Relaxed surfaces of Ru2B3 (P63/mmc)

Miller indices refer to the conventional cell with roughly a = 2.9 Å, c = 12.8 Å. A slab's termination, or an adsorbate's site, needn't be the most stable one. Unless it was free, the lattice is the bulk crystal's, which may come from another functional.

A (10-10) slab (30 B and 20 Ru atoms), relaxed in r2SCAN:
50
Lattice="2.9097 0 0 0 12.758 0 0 0 25.3395" pbc="T T F"
B 1.455 0.376 7.322
B 1.455 6.003 7.322
Ru 1.455 8.126 7.344
Ru 1.455 11.011 7.344
B 1.455 3.189 7.371
B 0 6.728 7.979
B 0 9.568 7.955
B 0 12.409 7.979
Ru 0 1.809 8.062
Ru 0 4.57 8.062
B 0 0.39 9.728
B 0 5.989 9.728
Ru 0 8.156 9.744
Ru 0 10.981 9.744
B 0 3.189 9.769
B 1.455 9.568 10.546
Ru 1.455 1.787 10.588
Ru 1.455 4.592 10.588
B 1.455 6.765 10.566
B 1.455 12.372 10.566
Ru 1.455 8.163 12.238
Ru 1.455 10.974 12.238
B 1.455 0.39 12.253
B 1.455 3.189 12.27
B 1.455 5.989 12.253
Ru 0 1.784 13.101
Ru 0 4.595 13.101
B 0 6.769 13.087
B 0 9.568 13.07
B 0 12.368 13.087
B 0 0.386 14.773
B 0 3.189 14.794
B 0 5.993 14.773
Ru 0 8.166 14.751
Ru 0 10.971 14.751
Ru 1.455 1.777 15.595
Ru 1.455 4.602 15.595
B 1.455 6.769 15.612
B 1.455 9.568 15.57
B 1.455 12.368 15.612
Ru 1.455 8.188 17.278
Ru 1.455 10.949 17.278
B 1.455 0.349 17.361
B 1.455 3.189 17.384
B 1.455 6.03 17.361
Ru 0 1.747 17.996
Ru 0 4.632 17.996
B 0 6.755 18.018
B 0 9.568 17.968
B 0 12.382 18.018

A (10-13) slab (60 B and 40 Ru atoms), relaxed in r2SCAN with the first 40 atoms held:
100
Lattice="5.8194 0 0 1.4549 14.8295 0 0 0 24.8981" pbc="T T F"
B 1.455 8.66 10.442
B 4.365 8.66 10.442
Ru 2.91 10.296 10.435
Ru 5.819 10.296 10.435
B 2.91 1.031 10.803
B 5.819 1.031 10.803
Ru 2.91 14.224 10.81
Ru 5.819 14.224 10.81
B 2.91 4.97 11.184
B 5.819 4.97 11.184
Ru 1.455 6.595 11.171
Ru 4.365 6.595 11.171
B 2.91 12.171 11.546
B 5.819 12.171 11.546
B 1.455 11.065 11.867
B 4.365 11.065 11.867
Ru 1.455 1.811 12.242
Ru 4.365 1.811 12.242
B 2.91 3.436 12.228
B 5.819 3.436 12.228
B 2.91 7.375 12.61
B 5.819 7.375 12.61
Ru 1.455 9.012 12.603
Ru 4.365 9.012 12.603
Ru 1.455 12.94 12.978
Ru 4.365 12.94 12.978
B 2.91 14.576 12.971
B 5.819 14.576 12.971
Ru 2.91 5.311 13.339
Ru 5.819 5.311 13.339
B 1.455 3.686 13.352
B 4.365 3.686 13.352
B 1.455 10.886 13.714
B 4.365 10.886 13.714
B 2.91 9.781 14.035
B 5.819 9.781 14.035
Ru 2.91 0.527 14.41
Ru 5.819 0.527 14.41
B 1.455 2.152 14.396
B 4.365 2.152 14.396
B 5.826 12.809 7.302
B 2.903 14.457 7.413
B 1.445 13.643 7.484
B 4.358 13.617 7.486
Ru 4.366 4.342 8.046
B 5.826 5.841 8.003
B 2.914 5.859 7.977
Ru 1.465 4.36 8.058
B 2.949 9.947 8.195
Ru 4.318 11.599 8.309
Ru 1.449 11.58 8.356
B 4.361 2.228 8.597
B 1.458 2.272 8.639
Ru 2.884 0.701 8.676
Ru 5.834 0.721 8.681
B 1.36 9.439 8.662
B 4.36 6.299 8.823
B 1.465 6.273 8.921
Ru 5.857 7.836 9.047
Ru 2.907 7.891 9.02
B 1.437 13.497 9.347
B 4.367 13.474 9.35
B 5.793 12.341 9.721
B 2.903 12.377 9.69
Ru 2.924 3.079 10.109
Ru 5.807 3.084 10.11
B 1.458 4.717 10.083
B 4.365 4.743 10.063
Ru 2.902 7.749 14.737
B 1.46 6.111 14.815
B 4.362 6.115 14.809
Ru 5.821 7.76 14.758
Ru 2.921 11.653 15.146
Ru 5.832 11.658 15.112
B 4.368 13.306 15.134
B 1.485 13.303 15.168
B 2.913 2.405 15.489
B 5.819 2.397 15.504
Ru 1.458 4.035 15.463
Ru 4.365 4.04 15.461
B 2.899 9.565 15.912
B 5.82 9.56 15.952
B 4.348 8.488 16.23
B 1.442 8.526 16.305
Ru 2.947 14.132 16.545
Ru 5.821 14.065 16.571
B 2.92 0.865 16.671
B 5.813 0.839 16.777
Ru 1.458 6.443 16.839
Ru 4.362 6.439 16.841
B 2.911 4.964 16.942
B 5.828 4.984 16.919
B 4.236 12.499 16.875
Ru 1.433 10.433 17.198
Ru 4.377 10.422 17.178
B 5.852 12.013 17.336
Ru 2.918 2.799 17.501
Ru 5.82 2.815 17.51
B 1.461 1.314 17.579
B 4.365 1.305 17.605

A (10-12) slab (60 B and 40 Ru atoms), relaxed in r2SCAN:
100
Lattice="5.8194 0 0 0 13.7173 0 0 0 25.8876" pbc="T T F"
B 2.892 8.22 7.382
Ru 1.459 9.847 7.377
Ru 4.317 9.816 7.365
B 2.889 4.198 7.794
B 5.798 4.199 7.812
B 1.29 7.829 7.912
Ru 1.436 2.735 8.077
Ru 4.345 2.722 8.073
B 4.352 11.793 8.08
B 1.425 11.88 8.095
B 2.883 10.934 8.364
B 5.811 10.928 8.406
Ru 2.883 6.376 8.505
B 4.333 4.772 8.56
Ru 0.015 6.317 8.55
B 1.44 4.752 8.651
B 1.441 0.794 8.948
B 4.348 0.795 8.936
Ru 2.901 12.905 9.244
Ru 5.794 12.934 9.256
Ru 5.815 8.977 9.548
Ru 2.9 8.979 9.573
B 1.439 7.342 9.802
B 4.368 7.341 9.767
B 1.435 3.378 10.036
B 4.341 3.39 10.019
Ru 2.891 1.756 10.333
Ru 5.795 1.767 10.335
B 2.9 11.011 10.33
B 5.799 11.01 10.31
Ru 1.43 5.401 10.831
Ru 4.338 5.402 10.827
B 1.434 9.972 10.831
B 4.356 9.976 10.827
B 2.891 3.801 11.088
B 5.791 3.804 11.09
B 5.802 13.58 11.35
B 2.891 13.565 11.355
Ru 1.434 11.979 11.632
Ru 4.352 11.981 11.638
Ru 1.437 8.037 11.86
Ru 4.347 8.041 11.851
B 2.89 6.415 12.103
B 5.791 6.42 12.106
B 2.888 2.479 12.378
B 5.798 2.478 12.376
Ru 1.434 0.87 12.657
Ru 4.341 0.874 12.661
B 1.435 10.058 12.667
B 4.35 10.059 12.666
Ru 2.886 4.506 13.161
Ru 5.8 4.504 13.163
B 2.893 9.037 13.153
B 5.801 9.034 13.156
B 1.432 2.895 13.443
B 4.343 2.901 13.446
B 1.426 12.673 13.713
B 4.345 12.681 13.719
Ru 2.892 11.056 13.961
Ru 5.802 11.053 13.97
Ru 2.892 7.116 14.187
Ru 5.802 7.113 14.186
B 1.438 5.521 14.471
B 4.346 5.522 14.465
B 1.426 1.572 14.732
B 4.346 1.576 14.732
B 2.889 9.122 14.99
B 5.81 9.119 14.994
Ru 2.885 13.692 14.99
Ru 5.793 13.693 14.994
Ru 1.432 3.611 15.486
Ru 4.345 3.621 15.488
B 1.435 8.086 15.508
B 4.354 8.082 15.494
B 2.89 1.998 15.785
B 5.796 1.987 15.803
B 2.894 11.752 16.02
B 0.002 11.754 16.054
Ru 4.354 10.114 16.248
Ru 1.45 10.117 16.272
Ru 1.431 6.165 16.561
Ru 4.355 6.185 16.583
B 2.891 4.582 16.878
B 5.809 4.583 16.881
B 2.896 0.623 17.172
B 5.788 0.606 17.261
Ru 4.339 12.715 17.316
Ru 1.469 12.778 17.271
B 1.447 8.168 17.412
B 4.337 8.161 17.457
Ru 2.892 2.641 17.743
Ru 5.8 2.655 17.75
B 2.878 7.214 17.727
B 5.808 7.304 17.737
B 2.742 11.268 17.914
B 1.433 1.179 18.01
B 4.345 1.178 18.028
Ru 2.913 9.249 18.445
B 4.345 10.875 18.442
Ru 5.774 9.279 18.456

A (10-11) slab (30 B and 20 Ru atoms), relaxed in r2SCAN with the first 20 atoms held:
50
Lattice="2.9097 0 0 1.4549 13.0044 0 0 0 26.7908" pbc="T T F"
B 2.91 12.251 11.071
B 1.455 8.573 11.2
B 1.455 1.99 11.613
B 1.455 11.316 11.742
Ru 2.91 0.449 12.164
B 1.455 4.733 12.154
Ru 1.455 6.87 12.576
Ru 2.91 3.205 12.709
B 2.91 5.342 13.131
Ru 1.455 9.626 13.121
B 1.455 11.763 13.543
B 2.91 8.085 13.673
B 2.91 1.501 14.085
B 2.91 10.828 14.214
B 2.91 4.244 14.626
Ru 2.91 12.965 14.637
Ru 2.91 6.382 15.049
Ru 1.455 2.716 15.181
B 1.455 4.854 15.603
Ru 2.91 9.137 15.593
B 1.455 5.6 7.381
Ru 1.455 7.784 7.78
Ru 2.91 4.185 7.889
B 2.91 6.287 8.048
Ru 1.455 10.604 8.331
B 2.91 9.069 8.649
B 1.455 12.694 8.737
B 2.91 2.447 9.075
B 2.91 11.855 9.211
Ru 1.455 0.962 9.679
B 2.91 5.203 9.691
Ru 2.91 7.33 10.124
Ru 1.455 3.669 10.272
B 1.455 5.809 10.655
Ru 2.91 10.112 10.675
B 2.91 11.265 16.005
B 1.455 7.611 16.138
B 1.455 1.037 16.553
B 1.455 10.354 16.688
Ru 1.455 12.491 17.05
B 1.455 3.756 17.205
Ru 1.455 5.91 17.529
Ru 2.91 2.234 17.621
B 2.91 4.358 17.996
Ru 1.455 8.652 18.074
B 2.91 7.16 18.46
B 1.455 10.779 18.536
B 2.91 0.579 18.938
B 2.91 9.969 19.046
Ru 2.91 12.066 19.428

A (20-21) slab (54 B and 36 Ru atoms), relaxed in r2SCAN with the first 36 atoms held:
90
Lattice="2.9097 0 0 1.4549 25.6401 0 0 0 26.1277" pbc="T T F"
B 1.455 9.109 10.906
B 2.91 18.322 10.972
B 1.455 11.892 11.181
Ru 2.91 20.491 11.186
Ru 1.455 14.06 11.395
Ru 2.91 23.286 11.462
Ru 1.455 16.855 11.671
B 2.91 25.454 11.676
B 1.455 19.023 11.885
B 1.455 2.596 11.951
B 1.455 5.378 12.225
B 1.455 21.806 12.16
Ru 1.455 7.547 12.44
B 1.455 24.588 12.434
Ru 2.91 1.116 12.648
Ru 1.455 10.342 12.716
Ru 2.91 3.911 12.925
B 1.455 12.51 12.93
B 2.91 6.079 13.139
B 1.455 15.292 13.204
B 2.91 8.862 13.413
B 1.455 18.075 13.479
B 2.91 11.644 13.688
Ru 1.455 20.243 13.693
Ru 2.91 13.812 13.902
Ru 1.455 23.038 13.969
Ru 2.91 16.607 14.178
B 1.455 25.206 14.184
B 2.91 18.776 14.393
B 2.91 2.349 14.458
B 2.91 5.131 14.733
B 2.91 21.558 14.667
Ru 2.91 7.299 14.947
B 2.91 24.34 14.942
Ru 1.455 0.868 15.156
Ru 2.91 10.094 15.223
B 1.454 5.782 7.393
Ru 1.454 7.995 7.576
Ru 1.454 10.856 7.843
Ru 2.909 4.423 8.033
B 2.909 6.532 7.99
B 1.455 12.972 8.023
B 2.909 9.361 8.321
B 1.455 15.769 8.34
B 2.909 12.189 8.602
B 1.455 18.577 8.573
Ru 1.455 20.685 8.799
Ru 2.91 14.329 8.892
Ru 1.455 23.553 9.089
Ru 2.91 17.077 9.166
B 2.91 0.028 9.304
B 2.91 19.232 9.301
B 2.91 2.808 9.385
B 2.91 22.059 9.545
B 2.91 5.611 9.729
B 2.91 24.879 9.861
Ru 2.91 7.769 9.954
Ru 1.455 1.386 10.127
Ru 2.91 10.589 10.233
B 2.91 12.746 10.415
Ru 1.455 4.139 10.452
B 1.455 6.305 10.63
B 2.91 15.534 10.72
Ru 1.455 3.676 15.417
B 2.91 12.253 15.429
B 1.455 5.827 15.653
B 2.91 15.067 15.705
B 1.455 8.631 15.909
B 2.91 17.831 16.089
B 1.455 11.413 16.196
Ru 2.91 19.998 16.211
Ru 1.455 13.572 16.35
Ru 2.91 22.759 16.478
Ru 1.455 16.358 16.651
B 1.455 18.502 16.822
B 2.91 24.906 16.756
B 1.455 21.319 17.031
B 1.455 2.099 17.064
B 1.455 4.928 17.318
B 1.455 24.129 17.344
Ru 2.91 0.601 17.529
Ru 1.455 7.091 17.456
Ru 1.455 9.864 17.738
Ru 2.91 3.475 17.815
B 2.91 5.584 18.046
B 1.455 12.021 17.996
B 1.456 14.84 18.122
B 2.91 8.412 18.266
B 2.91 11.259 18.584
Ru 2.91 13.383 18.763

A (11-28) slab (60 B and 40 Ru atoms), relaxed in r2SCAN:
100
Lattice="5.0398 0 0 0 17.2693 0 0 0 24.6239" pbc="T T F"
Ru 0.808 2.377 7.546
B 2.15 3.914 7.475
Ru 4.232 11.011 7.546
B 2.89 12.549 7.475
B 3.414 4.971 7.734
Ru 4.143 6.918 7.732
B 1.625 13.606 7.734
Ru 0.897 15.553 7.732
B 4.093 3.421 8.207
B 0.805 7.985 8.221
B 2.529 8.05 8.194
B 0.947 12.056 8.207
B 4.235 16.619 8.221
B 2.511 16.685 8.194
Ru 3.385 1.389 8.552
Ru 1.655 10.024 8.552
B 0.782 3.992 8.733
Ru 1.7 5.958 8.655
B 4.258 12.627 8.733
Ru 3.339 14.593 8.655
B 1.686 2.426 9.396
B 3.354 11.061 9.396
Ru 0.837 0.456 9.51
Ru 4.203 9.091 9.51
B 3.378 7.044 9.609
B 1.662 15.679 9.609
Ru 4.231 5.029 9.77
Ru 0.809 13.663 9.77
B 3.376 3.046 9.894
B 1.664 11.681 9.894
B 4.207 1.487 10.457
B 0.833 10.121 10.457
Ru 1.684 8.102 10.564
Ru 3.356 16.737 10.564
B 0.88 6.079 10.665
B 4.16 14.713 10.665
Ru 1.689 4.053 10.832
Ru 3.351 12.688 10.832
B 0.846 2.055 10.983
B 4.193 10.69 10.983
B 1.676 0.499 11.513
B 3.364 9.134 11.513
Ru 4.219 7.139 11.635
Ru 0.821 15.773 11.635
B 3.379 5.113 11.769
B 1.661 13.747 11.769
Ru 4.213 3.086 11.913
Ru 0.827 11.721 11.913
B 3.366 1.072 12.041
B 1.674 9.707 12.041
B 0.846 8.163 12.583
B 4.194 16.798 12.583
Ru 1.693 6.149 12.711
Ru 3.347 14.784 12.711
B 0.859 4.123 12.855
B 4.181 12.757 12.855
Ru 1.699 2.096 12.989
Ru 3.341 10.731 12.989
B 0.844 0.101 13.11
B 4.196 8.736 13.11
B 3.366 7.18 13.641
B 1.673 15.814 13.641
Ru 4.208 5.182 13.792
Ru 0.831 13.817 13.792
B 3.4 3.156 13.959
B 1.64 11.791 13.959
Ru 4.204 1.133 14.06
Ru 0.836 9.768 14.06
B 1.687 7.748 14.167
B 3.353 16.383 14.167
B 0.856 6.189 14.729
B 4.183 14.824 14.729
Ru 1.711 4.206 14.854
Ru 3.329 12.841 14.854
B 0.858 2.191 15.015
B 4.182 10.826 15.015
Ru 1.683 0.144 15.113
Ru 3.357 8.779 15.113
B 4.205 6.809 15.228
B 0.834 15.444 15.228
B 3.302 5.243 15.891
B 1.738 13.877 15.891
Ru 4.22 3.277 15.969
Ru 0.819 11.912 15.969
Ru 0.865 7.846 16.071
Ru 4.175 16.481 16.071
B 0.009 1.185 16.429
B 3.325 1.251 16.403
B 1.573 5.814 16.416
B 5.031 9.819 16.429
B 1.715 9.885 16.403
B 3.466 14.449 16.416
Ru 1.623 2.317 16.891
B 0.895 4.264 16.89
Ru 3.417 10.951 16.891
B 4.145 12.899 16.89
B 4.67 5.321 17.149
Ru 3.328 6.858 17.078
B 0.37 13.956 17.149
Ru 1.712 15.493 17.078

A (20-23) slab (54 B and 36 Ru atoms), relaxed in r2SCAN with the first 36 atoms held:
90
Lattice="2.9097 0 0 1.4549 26.6122 0 0 0 26.1126" pbc="T T F"
Ru 2.91 2.496 11.035
B 2.91 14.336 11.039
Ru 1.455 6.158 11.244
B 2.91 20.929 11.241
Ru 1.455 12.751 11.446
B 1.455 24.604 11.453
B 2.91 4.585 11.654
B 2.91 17.017 11.833
Ru 1.455 8.851 12.042
B 2.91 23.61 12.035
B 2.91 0.672 12.247
Ru 1.455 15.444 12.244
B 2.91 7.265 12.449
Ru 2.91 19.106 12.452
B 1.455 10.94 12.661
Ru 2.91 25.699 12.654
B 1.455 17.533 12.862
B 2.91 3.353 13.041
B 2.91 9.946 13.243
Ru 2.91 21.799 13.25
Ru 1.455 1.78 13.452
B 1.455 13.62 13.455
Ru 2.91 5.442 13.66
B 1.455 20.214 13.657
Ru 2.91 12.035 13.862
B 2.91 23.888 13.869
B 1.455 3.869 14.07
B 1.455 16.301 14.249
Ru 2.91 8.135 14.458
B 1.455 22.894 14.451
Ru 2.91 14.728 14.66
B 2.91 26.568 14.663
B 1.455 6.55 14.865
Ru 1.455 18.39 14.868
B 2.91 10.224 15.077
Ru 1.455 24.983 15.07
Ru 1.455 10.204 7.351
B 2.91 8.667 7.73
B 1.455 12.254 7.928
B 2.91 4.701 8.34
B 2.91 11.397 8.369
Ru 2.91 23.154 8.56
Ru 1.455 3.251 8.727
B 1.455 14.991 8.774
Ru 2.91 6.893 8.857
B 1.455 21.593 8.913
Ru 2.91 13.471 9.021
B 1.455 5.34 9.088
B 2.91 25.21 9.176
B 1.455 17.742 9.501
B 1.455 24.345 9.569
B 1.455 1.376 9.75
Ru 2.91 9.562 9.69
Ru 2.91 16.153 9.817
B 1.455 7.969 10.035
Ru 1.455 19.821 10.072
B 2.91 11.648 10.246
Ru 1.455 26.43 10.214
B 2.91 18.267 10.346
B 1.455 4.088 10.613
B 1.455 10.678 10.842
Ru 1.455 22.504 10.884
B 2.91 16.8 15.291
B 1.455 2.663 15.465
B 1.455 9.234 15.662
Ru 1.455 21.04 15.68
Ru 2.91 1.098 15.856
B 2.91 12.919 15.869
Ru 1.455 4.766 16.046
Ru 1.455 11.328 16.223
B 2.91 19.495 16.157
B 1.455 23.104 16.341
B 2.91 3.178 16.481
B 2.91 22.228 16.732
B 2.91 15.549 16.813
Ru 1.455 7.427 16.901
Ru 1.455 13.997 17.042
Ru 2.91 17.633 17.182
B 1.455 25.836 17.169
B 2.91 5.879 17.349
Ru 2.91 24.272 17.338
B 1.455 9.503 17.547
B 1.455 16.183 17.567
B 2.91 8.634 17.95
B 2.91 1.945 18.021
Ru 1.455 0.428 18.148
B 1.455 12.236 18.182
Ru 2.91 4.028 18.365
Ru 2.91 10.689 18.557
B 1.455 2.572 18.741

A (11-22) slab (48 B and 32 Ru atoms), relaxed in r2SCAN:
80
Lattice="5.0398 0 0 0 13.0856 0 0 0 25.7675" pbc="T T F"
Ru 3.244 3.849 7.71
Ru 4.277 10.462 7.695
B 1.657 5.163 7.947
B 0.794 11.779 7.891
B 3.261 5.831 8.056
B 4.265 12.519 8.097
Ru 0.767 0.756 8.425
Ru 1.68 7.248 8.442
B 0.031 8.61 8.351
B 3.313 8.634 8.432
B 4.218 2.162 8.618
Ru 1.669 10.071 8.899
Ru 0.813 3.512 9
B 4.192 4.837 9.249
B 3.329 11.443 9.219
B 1.694 12.187 9.385
B 0.811 5.593 9.454
Ru 3.351 0.464 9.733
Ru 4.198 6.984 9.689
B 1.677 1.817 10.023
B 0.851 8.36 10.04
Ru 3.347 3.169 10.392
Ru 4.185 9.735 10.358
B 1.664 4.542 10.689
B 0.858 11.088 10.651
B 3.339 5.289 10.849
B 4.197 11.858 10.844
Ru 0.855 0.112 11.166
Ru 1.666 6.664 11.169
B 3.354 8.033 11.444
B 4.214 1.485 11.475
Ru 0.844 2.851 11.801
Ru 1.676 9.406 11.777
B 4.198 4.219 12.092
B 3.357 10.768 12.086
B 0.832 4.976 12.267
B 1.681 11.521 12.26
Ru 4.197 6.344 12.562
Ru 3.365 12.878 12.591
B 1.683 1.163 12.886
B 0.837 7.717 12.882
Ru 3.363 2.536 13.205
Ru 4.195 9.088 13.176
B 1.687 3.904 13.501
B 0.839 10.444 13.508
B 3.362 4.661 13.676
B 4.203 11.197 13.681
Ru 1.676 6.029 13.967
Ru 0.844 12.56 13.99
B 4.205 0.847 14.323
B 3.346 7.395 14.292
Ru 0.854 2.216 14.598
Ru 1.665 8.768 14.602
B 4.221 3.591 14.918
B 3.363 10.108 14.924
B 0.856 4.338 15.078
B 1.662 10.878 15.116
Ru 4.213 5.711 15.376
Ru 3.374 12.231 15.409
B 1.669 0.52 15.727
B 0.843 7.063 15.745
Ru 4.209 8.416 16.034
Ru 3.361 1.896 16.079
B 1.709 3.287 16.314
B 0.826 9.778 16.382
B 3.368 4.043 16.519
B 4.231 10.523 16.549
Ru 1.707 5.368 16.768
Ru 0.851 11.895 16.868
B 3.342 6.718 17.149
B 4.247 0.246 17.336
Ru 0.84 1.632 17.325
Ru 1.753 8.124 17.343
B 2.489 0.27 17.417
B 4.299 3.049 17.711
B 3.295 9.446 17.67
B 0.863 3.717 17.821
B 1.726 10.187 17.876
Ru 4.316 5.031 18.058
Ru 3.282 11.503 18.073

A (10-13) slab (90 B and 60 Ru atoms), relaxed in r2SCAN:
150
Lattice="8.7292 0 0 1.4549 14.8295 0 0 0 25.5807" pbc="T T F"
B 2.905 14.798 7.35
B 2.003 13.43 7.616
B 3.953 13.541 7.594
B 2.893 5.82 7.949
B 5.842 5.816 7.929
Ru 4.37 4.343 8.046
B 8.729 5.837 8.017
B 4.368 6.601 7.958
Ru 1.445 4.333 8.079
Ru 7.279 4.317 8.08
B 8.745 9.874 8.121
Ru 4.335 11.709 8.324
Ru 7.333 11.531 8.414
Ru 1.422 11.589 8.387
Ru 2.901 0.676 8.65
B 4.365 2.206 8.577
B 7.28 2.174 8.625
B 1.614 9.399 8.621
B 7.129 9.407 8.614
Ru 5.818 0.707 8.703
Ru 8.745 0.663 8.656
B 1.453 2.248 8.682
B 1.487 6.243 8.93
B 7.245 6.239 8.91
Ru 2.93 7.818 8.983
Ru 5.81 7.818 8.973
Ru 8.73 7.866 9.043
B 7.252 13.471 9.345
B 1.45 13.465 9.368
B 4.398 13.47 9.361
B 5.83 12.367 9.645
B 2.918 12.326 9.733
B 8.719 12.383 9.684
B 4.367 4.738 10.036
Ru 8.713 3.044 10.124
Ru 2.934 3.056 10.105
Ru 5.81 3.08 10.106
B 1.458 4.69 10.099
B 7.266 4.702 10.089
B 1.46 8.643 10.444
B 4.376 8.604 10.369
B 7.261 8.642 10.44
Ru 2.903 10.278 10.434
Ru 5.834 10.29 10.425
Ru 8.723 10.292 10.477
B 5.818 1.016 10.741
B 2.902 1.014 10.794
B 8.745 1.001 10.801
Ru 5.819 14.213 10.819
Ru 8.729 14.207 10.821
Ru 2.917 14.2 10.851
B 2.935 4.957 11.174
B 5.791 4.964 11.176
B 8.727 4.954 11.187
Ru 1.477 6.574 11.17
Ru 4.365 6.573 11.217
Ru 7.248 6.577 11.157
B 5.819 12.164 11.521
B 2.922 12.152 11.554
B 8.722 12.167 11.555
B 1.465 11.066 11.875
B 4.378 11.073 11.859
B 7.254 11.065 11.883
Ru 4.365 1.811 12.233
Ru 7.271 1.814 12.233
B 2.919 3.441 12.233
B 5.815 3.45 12.232
B 8.724 3.438 12.246
Ru 1.458 1.799 12.251
B 2.933 7.37 12.61
B 5.797 7.363 12.609
B 8.722 7.359 12.569
Ru 1.451 9.012 12.602
Ru 4.372 9.025 12.59
Ru 7.264 9.006 12.604
Ru 1.458 12.939 12.979
Ru 4.375 12.946 12.977
Ru 7.267 12.927 12.991
B 2.917 14.592 13.012
B 5.842 14.589 12.972
B 8.706 14.582 12.97
B 1.46 3.684 13.335
B 4.369 3.672 13.349
B 7.265 3.681 13.348
Ru 2.913 5.308 13.348
Ru 5.819 5.311 13.348
Ru 8.726 5.323 13.33
B 1.445 10.886 13.705
B 4.385 10.886 13.697
B 7.261 10.879 13.722
B 2.917 9.785 14.025
B 8.717 9.8 14.027
B 5.82 9.788 14.06
Ru 2.936 0.545 14.424
Ru 5.819 0.549 14.364
Ru 8.707 0.548 14.41
B 1.457 2.168 14.394
B 4.393 2.158 14.405
B 7.249 2.166 14.407
Ru 8.722 7.752 14.73
B 1.439 6.122 14.78
B 4.366 6.106 14.84
B 7.282 6.108 14.787
Ru 2.91 7.745 14.76
Ru 5.82 7.739 14.761
Ru 2.916 11.66 15.104
Ru 8.735 11.673 15.147
B 1.45 13.308 15.136
B 4.378 13.31 15.14
Ru 5.805 11.662 15.156
B 7.263 13.347 15.212
B 2.918 2.42 15.492
B 5.817 2.384 15.544
B 8.726 2.432 15.482
Ru 4.374 4.042 15.475
Ru 1.471 4.078 15.457
Ru 7.25 4.066 15.476
B 8.721 9.626 15.848
B 2.92 9.569 15.897
B 5.809 9.585 15.936
B 1.46 8.487 16.212
B 4.386 8.481 16.236
B 7.241 8.482 16.22
Ru 2.909 14.086 16.538
Ru 5.829 14.133 16.608
Ru 8.709 14.134 16.598
B 2.939 0.883 16.67
B 8.697 0.879 16.65
B 8.731 4.874 16.899
Ru 4.366 6.415 16.878
Ru 7.283 6.446 16.931
Ru 1.439 6.459 16.925
B 2.904 4.948 16.956
B 5.819 4.916 17.003
B 4.51 12.545 16.967
B 1.296 12.552 16.96
Ru 1.487 10.363 17.194
Ru 4.306 10.421 17.167
Ru 7.304 10.243 17.256
Ru 2.906 2.805 17.501
Ru 5.814 2.779 17.535
Ru 8.739 2.789 17.502
B 2.894 12.078 17.46
B 5.816 0.522 17.623
B 1.455 1.285 17.563
B 7.291 1.302 17.632
B 4.342 1.306 17.652
B 7.686 8.411 17.987
B 0.906 8.522 17.964
B 8.734 7.154 18.231
